Relaxed surfaces of NbAs (P-6m2)

Miller indices refer to the conventional cell with roughly a = 3.4 Å, c = 3.5 Å. A slab's termination, or an adsorbate's site, needn't be the most stable one. Unless it was free, the lattice is the bulk crystal's, which may come from another functional.

A (10-10) slab (3 As and 3 Nb atoms), relaxed in RPBE with the first 3 atoms held:
6
Lattice="3.4453 0 0 0 3.503 0 0 0 21.742" pbc="T T F"
Nb 0 0 6.3
As 1.723 1.751 7.122
Nb 1.723 0 9.124
As 0 1.751 10.148
Nb 0 0 12.122
As 1.723 1.751 13.161

A (10-10) slab with O added as an adsorbate (12 As, 12 Nb and 1 O atoms), relaxed in RPBE with the first 12 atoms held:
25
Lattice="0 7.0059 0 -6.8906 -3.503 0 0 0 21.742" pbc="T T F"
As -5.168 -1.751 6.108
As -5.168 1.751 6.108
As -1.723 1.751 6.108
As -1.723 5.254 6.108
Nb -3.445 0 7.145
Nb 0 0 7.145
Nb -3.445 3.503 7.145
Nb 0 3.503 7.145
As -3.445 -1.751 9.124
As -3.445 1.751 9.124
As 0 1.751 9.124
As 0 5.254 9.124
Nb -5.179 0.025 10.145
Nb -1.711 -0.025 10.145
Nb -5.179 3.478 10.145
Nb -1.711 3.528 10.145
As -5.155 -1.751 12.015
As -1.736 1.751 12.014
As -5.282 1.751 12.293
As -1.612 5.254 12.294
Nb -3.446 0.002 12.826
Nb -3.446 3.501 12.826
Nb -0.001 0.262 13.239
Nb -0.001 3.241 13.239
O -6.889 -1.751 14.536

A (10-10) slab with O added as an adsorbate (12 As, 12 Nb and 1 O atoms), relaxed in RPBE with the first 12 atoms held:
25
Lattice="0 7.0059 0 -6.8906 -3.503 0 0 0 21.742" pbc="T T F"
As -5.168 -1.751 6.108
As -5.168 1.751 6.108
As -1.723 1.751 6.108
As -1.723 5.254 6.108
Nb -3.445 0 7.145
Nb 0 0 7.145
Nb -3.445 3.503 7.145
Nb 0 3.503 7.145
As -3.445 -1.751 9.124
As -3.445 1.751 9.124
As 0 1.751 9.124
As 0 5.254 9.124
Nb -1.74 0 10.125
Nb -5.152 3.503 10.123
Nb -5.179 0 10.153
Nb -1.711 3.503 10.152
As -5.225 -1.768 12.17
As -1.664 1.739 12.171
As -5.224 1.768 12.169
As -1.664 5.267 12.17
Nb -3.458 0 12.724
Nb -3.431 3.503 12.732
Nb -6.888 0.001 12.916
Nb 0 0 13.327
O -6.888 -3.499 15.067

A (10-10) slab (12 As and 12 Nb atoms), relaxed in RPBE with the first 12 atoms held:
24
Lattice="0 7.0059 0 -6.8906 -3.503 0 0 0 21.742" pbc="T T F"
As -5.168 -1.751 6.108
As -5.168 1.751 6.108
As -1.723 1.751 6.108
As -1.723 5.254 6.108
Nb -3.445 0 7.145
Nb 0 0 7.145
Nb -3.445 3.503 7.145
Nb 0 3.503 7.145
As -3.445 -1.751 9.124
As -3.445 1.751 9.124
As 0 1.751 9.124
As 0 5.254 9.124
Nb -5.169 0.007 10.147
Nb -1.722 -0.007 10.144
Nb -5.169 3.496 10.147
Nb -1.722 3.51 10.144
As -5.131 -1.751 12.087
As -1.764 1.751 12.085
As -5.215 1.751 12.201
As -1.672 5.254 12.192
Nb -3.443 -0.004 12.958
Nb -0.003 0.115 12.994
Nb -0.003 3.388 12.994
Nb -3.443 3.507 12.958
